Relaxed structures: P-3m1 Sb2Te(0001) on P63/mmc WSe2(0001)

4 cells of Sb2Te(0001) on 7 of WSe2(0001), with [1-210] along [5-4-10]; the film is strained by +1.1% and +1.1% in the plane and −1.5% along its normal. The learned potential PET-MAD placed the film on the substrate, for up to three pairs of terminations. DFT then relaxed up to 6 Å on each side of the interface, with the rest of the substrate held and the rest of the film rigid, and the same atoms of each slab alone.

The interface (24 Sb, 56 Se, 12 Te and 28 W atoms), relaxed in r2SCAN+rVV10:
120
Lattice="-1.6497 8.5719 0 -6.5986 -5.7146 0 0 0 56" pbc="T T F"
Se -6.592 -1.912 7.273
Se -3.293 -1.912 7.273
Se -4.942 0.946 7.273
Se -1.643 0.946 7.273
Se -6.592 3.803 7.273
Se -3.293 3.803 7.273
Se -1.643 6.66 7.273
W -6.595 -3.817 8.937
W -4.945 -0.959 8.937
W -1.646 -0.959 8.937
W -6.595 1.898 8.937
W -3.296 1.898 8.937
W -4.945 4.755 8.937
W -1.646 4.755 8.937
Se -6.595 -1.912 10.597
Se -3.296 -1.912 10.597
Se -4.945 0.945 10.597
Se -1.646 0.945 10.597
Se -6.595 3.803 10.597
Se -3.296 3.803 10.597
Se -1.646 6.66 10.597
Se -6.599 -3.81 13.913
Se -4.949 -0.952 13.913
Se -1.65 -0.952 13.913
Se -6.599 1.905 13.913
Se -3.299 1.905 13.913
Se -4.949 4.762 13.913
Se -1.65 4.762 13.913
W -6.599 -1.905 15.579
W -3.299 -1.905 15.579
W -4.949 0.952 15.579
W -1.65 0.952 15.579
W -6.599 3.81 15.579
W -3.299 3.81 15.579
W -1.65 6.667 15.579
Se -6.599 -3.81 17.246
Se -4.949 -0.952 17.246
Se -1.65 -0.952 17.246
Se -6.599 1.905 17.246
Se -3.299 1.905 17.246
Se -4.949 4.762 17.246
Se -1.65 4.762 17.246
Se -6.599 -1.905 20.455
Se -3.299 -1.905 20.455
Se -4.949 0.952 20.455
Se -1.65 0.952 20.455
Se -6.599 3.81 20.455
Se -3.299 3.81 20.455
Se -1.65 6.667 20.455
W -6.599 -3.81 22.121
W -4.949 -0.952 22.121
W -1.65 -0.952 22.121
W -6.599 1.905 22.121
W -3.299 1.905 22.121
W -4.949 4.762 22.121
W -1.65 4.762 22.121
Se -6.599 -1.905 23.787
Se -3.299 -1.905 23.787
Se -4.949 0.952 23.787
Se -1.65 0.952 23.787
Se -6.599 3.81 23.787
Se -3.299 3.81 23.787
Se -1.65 6.667 23.787
Se -6.612 -3.817 27.055
Se -1.659 -0.951 27.065
Se -4.965 -0.948 27.055
Se -6.615 1.899 27.064
Se -3.313 1.905 27.067
Se -4.958 4.764 27.058
Se -1.671 4.765 27.062
W -6.617 -1.91 28.714
W -3.313 -1.9 28.721
W -4.965 0.952 28.73
W -1.662 0.951 28.732
W -6.606 3.806 28.722
W -3.315 3.808 28.733
W -1.665 6.664 28.738
Se -6.599 -3.812 30.377
Se -4.976 -0.959 30.375
Se -1.668 -0.95 30.404
Se -6.611 1.906 30.403
Se -3.313 1.903 30.405
Se -4.964 4.775 30.387
Se -1.661 4.752 30.398
Sb -4.158 -0.737 33.849
Sb -0.938 2.113 33.841
Sb -5.01 3.505 33.835
Sb -1.717 6.405 33.8
Sb -6.664 -1.209 35.312
Sb -7.501 3.069 35.32
Sb -4.174 5.905 35.324
Sb -3.374 1.636 35.388
Sb -5.003 -3.08 37.633
Sb -1.703 -0.225 37.638
Sb -5.832 1.205 37.637
Sb -2.527 4.063 37.634
Sb -4.174 -0.686 39.143
Sb -0.874 2.171 39.143
Sb -4.999 3.6 39.143
Sb -1.699 6.457 39.143
Te -6.65 -1.163 41.637
Te -3.351 1.694 41.637
Te -7.475 3.123 41.637
Te -4.176 5.98 41.637
Sb -5.002 -3.066 43.303
Sb -1.703 -0.209 43.303
Sb -5.827 1.22 43.303
Sb -2.528 4.077 43.303
Te -4.177 -0.686 45.2
Te -0.878 2.171 45.2
Te -5.002 3.6 45.2
Te -1.703 6.457 45.2
Sb -6.65 -1.155 47.141
Sb -3.35 1.702 47.141
Sb -7.475 3.131 47.141
Sb -4.175 5.988 47.141
Te -5 -3.067 48.795
Te -1.701 -0.21 48.795
Te -5.825 1.219 48.795
Te -2.526 4.076 48.795

The strained slab of P-3m1 Sb2Te(0001) alone (24 Sb and 12 Te atoms), relaxed in r2SCAN+rVV10:
36
Lattice="-1.6497 8.5719 0 -6.5986 -5.7146 0 0 0 28" pbc="T T F"
Sb -4.204 -0.78 6.485
Sb -0.905 2.077 6.485
Sb -5.029 3.506 6.484
Sb -1.73 6.363 6.485
Sb -6.677 -1.253 7.994
Sb -3.377 1.605 7.994
Sb -7.501 3.033 7.994
Sb -4.203 5.89 7.994
Sb -5.018 -3.119 10.308
Sb -1.718 -0.262 10.308
Sb -5.843 1.167 10.308
Sb -2.543 4.024 10.308
Sb -4.191 -0.732 11.808
Sb -0.891 2.126 11.808
Sb -5.016 3.554 11.808
Sb -1.716 6.412 11.808
Te -6.667 -1.208 14.302
Te -3.368 1.649 14.302
Te -7.492 3.078 14.302
Te -4.193 5.935 14.302
Sb -5.019 -3.111 15.968
Sb -1.72 -0.254 15.968
Sb -5.844 1.174 15.968
Sb -2.545 4.032 15.968
Te -4.194 -0.731 17.864
Te -0.895 2.126 17.864
Te -5.019 3.555 17.864
Te -1.72 6.412 17.864
Sb -6.667 -1.2 19.806
Sb -3.367 1.657 19.806
Sb -7.492 3.086 19.806
Sb -4.192 5.943 19.806
Te -5.017 -3.112 21.46
Te -1.718 -0.255 21.46
Te -5.842 1.174 21.46
Te -2.542 4.031 21.46

The interface (24 Sb, 56 Se, 12 Te and 28 W atoms), relaxed in r2SCAN+rVV10:
120
Lattice="-1.6497 8.5719 0 -6.5986 -5.7146 0 0 0 56" pbc="T T F"
Se -6.592 -1.912 7.199
Se -3.293 -1.912 7.199
Se -4.942 0.946 7.199
Se -1.643 0.946 7.199
Se -6.592 3.803 7.199
Se -3.293 3.803 7.199
Se -1.643 6.66 7.199
W -6.595 -3.817 8.863
W -4.945 -0.959 8.863
W -1.646 -0.959 8.863
W -6.595 1.898 8.863
W -3.296 1.898 8.863
W -4.945 4.755 8.863
W -1.646 4.755 8.863
Se -6.595 -1.912 10.523
Se -3.296 -1.912 10.523
Se -4.945 0.945 10.523
Se -1.646 0.945 10.523
Se -6.595 3.803 10.523
Se -3.296 3.803 10.523
Se -1.646 6.66 10.523
Se -6.599 -3.81 13.839
Se -4.949 -0.952 13.839
Se -1.65 -0.952 13.839
Se -6.599 1.905 13.839
Se -3.299 1.905 13.839
Se -4.949 4.762 13.839
Se -1.65 4.762 13.839
W -6.599 -1.905 15.505
W -3.299 -1.905 15.505
W -4.949 0.952 15.505
W -1.65 0.952 15.505
W -6.599 3.81 15.505
W -3.299 3.81 15.505
W -1.65 6.667 15.505
Se -6.599 -3.81 17.172
Se -4.949 -0.952 17.172
Se -1.65 -0.952 17.172
Se -6.599 1.905 17.172
Se -3.299 1.905 17.172
Se -4.949 4.762 17.172
Se -1.65 4.762 17.172
Se -6.599 -1.905 20.381
Se -3.299 -1.905 20.381
Se -4.949 0.952 20.381
Se -1.65 0.952 20.381
Se -6.599 3.81 20.381
Se -3.299 3.81 20.381
Se -1.65 6.667 20.381
W -6.599 -3.81 22.047
W -4.949 -0.952 22.047
W -1.65 -0.952 22.047
W -6.599 1.905 22.047
W -3.299 1.905 22.047
W -4.949 4.762 22.047
W -1.65 4.762 22.047
Se -6.599 -1.905 23.713
Se -3.299 -1.905 23.713
Se -4.949 0.952 23.713
Se -1.65 0.952 23.713
Se -6.599 3.81 23.713
Se -3.299 3.81 23.713
Se -1.65 6.667 23.713
Se -6.615 -3.795 26.995
Se -4.971 -0.944 26.992
Se -1.667 -0.94 26.989
Se -6.622 1.92 26.997
Se -3.325 1.919 26.991
Se -4.97 4.769 26.997
Se -1.671 4.774 26.998
W -6.62 -1.894 28.664
W -3.317 -1.897 28.654
W -4.974 0.96 28.657
W -1.671 0.968 28.652
W -6.619 3.821 28.669
W -3.32 3.82 28.665
W -1.669 6.678 28.662
Se -6.626 -3.796 30.331
Se -4.961 -0.947 30.319
Se -1.671 -0.93 30.311
Se -6.62 1.915 30.334
Se -3.327 1.909 30.318
Se -4.965 4.777 30.333
Se -1.671 4.776 30.336
Te -5.863 -0.228 33.874
Te -2.522 2.633 33.876
Te -6.668 4.039 33.855
Te -3.368 6.872 33.889
Sb -4.183 -2.119 35.525
Sb -0.875 0.743 35.526
Sb -5.012 2.172 35.517
Sb -1.708 5.022 35.547
Te -6.667 -2.632 37.475
Te -3.368 0.234 37.467
Te -7.484 1.673 37.473
Te -4.2 4.526 37.474
Sb -5.835 -0.223 39.413
Sb -2.536 2.634 39.413
Sb -6.66 4.063 39.413
Sb -3.361 6.92 39.413
Te -4.187 -2.128 41.079
Te -0.887 0.729 41.079
Te -5.012 2.158 41.079
Te -1.712 5.016 41.079
Sb -6.662 -2.606 43.577
Sb -3.362 0.251 43.577
Sb -7.486 1.68 43.577
Sb -4.187 4.537 43.577
Sb -5.839 -0.224 45.061
Sb -2.54 2.633 45.061
Sb -6.664 4.062 45.061
Sb -3.365 6.919 45.061
Sb -4.186 -2.124 47.351
Sb -0.887 0.734 47.351
Sb -5.011 2.162 47.351
Sb -1.712 5.02 47.351
Sb -6.659 -2.602 48.844
Sb -3.36 0.255 48.844
Sb -7.484 1.684 48.844
Sb -4.185 4.541 48.844

The strained slab of P-3m1 Sb2Te(0001) alone (24 Sb and 12 Te atoms), relaxed in r2SCAN+rVV10:
36
Lattice="-1.6497 8.5719 0 -6.5986 -5.7146 0 0 0 28" pbc="T T F"
Te -5.846 -0.251 6.506
Te -2.546 2.607 6.506
Te -6.67 4.035 6.506
Te -3.371 6.893 6.506
Sb -4.184 -2.123 8.154
Sb -0.885 0.734 8.154
Sb -5.009 2.163 8.154
Sb -1.71 5.02 8.154
Te -6.671 -2.631 10.099
Te -3.372 0.226 10.099
Te -7.496 1.655 10.099
Te -4.197 4.512 10.099
Sb -5.84 -0.233 12.031
Sb -2.541 2.625 12.031
Sb -6.665 4.053 12.031
Sb -3.365 6.91 12.031
Te -4.192 -2.138 13.697
Te -0.892 0.72 13.697
Te -5.017 2.148 13.697
Te -1.717 5.006 13.697
Sb -6.667 -2.616 16.195
Sb -3.367 0.242 16.195
Sb -7.491 1.67 16.195
Sb -4.192 4.527 16.195
Sb -5.844 -0.234 17.679
Sb -2.545 2.623 17.679
Sb -6.669 4.052 17.679
Sb -3.37 6.909 17.679
Sb -4.191 -2.133 19.97
Sb -0.892 0.724 19.97
Sb -5.016 2.153 19.97
Sb -1.716 5.01 19.97
Sb -6.664 -2.612 21.462
Sb -3.365 0.245 21.462
Sb -7.489 1.674 21.462
Sb -4.19 4.531 21.462
